Relaxed surfaces of Fe6Ga (R-3m)

Miller indices refer to the conventional cell with roughly a = 4.1 Å, c = 17.4 Å. A slab's termination, or an adsorbate's site, needn't be the most stable one. Unless it was free, the lattice is the bulk crystal's, which may come from another functional.

A (11-20) slab with O added as an adsorbate (30 Fe, 5 Ga and 1 O atoms, net moment 74.3 μB), relaxed in RPBE with the first 21 atoms held:
36
Lattice="6.3324 0 0 -2.6769 6.6097 0 0 0 22.3744" pbc="T T F"
Ga 0 0 5.668
Fe 4.602 1.862 5.815
Fe -0.947 4.748 5.815
Fe 2.364 0.941 5.884
Fe 0.652 2.839 5.889
Fe 3.003 3.771 5.889
Fe 1.292 5.669 5.884
Fe 4.342 0.487 7.88
Fe 0.375 1.421 7.856
Fe 2.637 2.354 7.885
Ga -1.338 3.305 7.896
Fe 1.018 4.256 7.885
Fe 3.281 5.189 7.856
Fe -0.686 6.123 7.88
Ga 0 0 9.937
Fe 2.363 0.95 9.937
Fe 4.607 1.863 9.937
Fe 0.65 2.815 9.937
Fe 3.005 3.795 9.937
Fe -0.951 4.746 9.937
Fe 1.292 5.66 9.937
Fe 4.336 0.48 12.001
Fe 0.375 1.439 12.015
Fe 2.634 2.357 11.978
Ga -1.338 3.32 11.984
Fe 1.021 4.27 11.978
Fe 3.287 5.186 12.02
Fe -0.696 6.122 11.988
Fe 2.292 0.95 13.952
Fe 4.546 1.867 14.025
Fe 0.6 2.836 14.026
Fe 2.988 3.776 13.992
Fe -1.046 4.761 14.123
Fe 1.246 5.713 14.065
Ga 6.268 0.023 14.163
O 0.504 4.368 15.166

A (11-20) slab with O added as an adsorbate (30 Fe, 5 Ga and 1 O atoms, net moment 74 μB), relaxed in RPBE with the first 21 atoms held:
36
Lattice="6.3324 0 0 -2.6769 6.6097 0 0 0 22.3744" pbc="T T F"
Ga 0 0 5.668
Fe 4.602 1.862 5.815
Fe -0.947 4.748 5.815
Fe 2.364 0.941 5.884
Fe 0.652 2.839 5.889
Fe 3.003 3.771 5.889
Fe 1.292 5.669 5.884
Fe 4.342 0.487 7.88
Fe 0.375 1.421 7.856
Fe 2.637 2.354 7.885
Ga -1.338 3.305 7.896
Fe 1.018 4.256 7.885
Fe 3.281 5.189 7.856
Fe -0.686 6.123 7.88
Ga 0 0 9.937
Fe 2.363 0.95 9.937
Fe 4.607 1.863 9.937
Fe 0.65 2.815 9.937
Fe 3.005 3.795 9.937
Fe -0.951 4.746 9.937
Fe 1.292 5.66 9.937
Ga -1.338 3.305 11.947
Fe 4.345 0.474 11.983
Fe 0.372 1.442 12.032
Fe 2.637 2.36 12.003
Fe 1.018 4.249 12.003
Fe 3.283 5.167 12.032
Fe -0.689 6.136 11.983
Fe 2.341 0.951 13.979
Fe 4.59 1.76 14.048
Fe -0.935 4.849 14.048
Fe 1.314 5.659 13.979
Fe 0.633 2.86 14.057
Fe 3.022 3.749 14.057
Ga 0 0 14.174
O -1.338 3.305 15.038

A (11-20) slab (30 Fe and 5 Ga atoms, net moment 74.5 μB), relaxed in RPBE with the first 21 atoms held:
35
Lattice="6.3324 0 0 -2.6769 6.6097 0 0 0 22.3744" pbc="T T F"
Ga 0 0 5.668
Fe 4.602 1.862 5.815
Fe -0.947 4.748 5.815
Fe 2.364 0.941 5.884
Fe 0.652 2.839 5.889
Fe 3.003 3.771 5.889
Fe 1.292 5.669 5.884
Fe 4.342 0.487 7.88
Fe 0.375 1.421 7.856
Fe 2.637 2.354 7.885
Ga -1.338 3.305 7.896
Fe 1.018 4.256 7.885
Fe 3.281 5.189 7.856
Fe -0.686 6.123 7.88
Ga 0 0 9.937
Fe 2.363 0.95 9.937
Fe 4.607 1.863 9.937
Fe 0.65 2.815 9.937
Fe 3.005 3.795 9.937
Fe -0.951 4.746 9.937
Fe 1.292 5.66 9.937
Fe 4.335 0.488 11.996
Fe 0.369 1.423 12.019
Fe 2.631 2.356 11.989
Ga 4.987 3.306 11.977
Fe 1.012 4.256 11.989
Fe 3.275 5.19 12.02
Fe -0.692 6.124 11.993
Fe 2.348 0.943 13.991
Fe 0.638 2.841 13.987
Fe 2.99 3.774 13.986
Fe 1.276 5.673 13.995
Fe 4.586 1.865 14.059
Fe -0.962 4.752 14.059
Ga 6.316 0.004 14.208
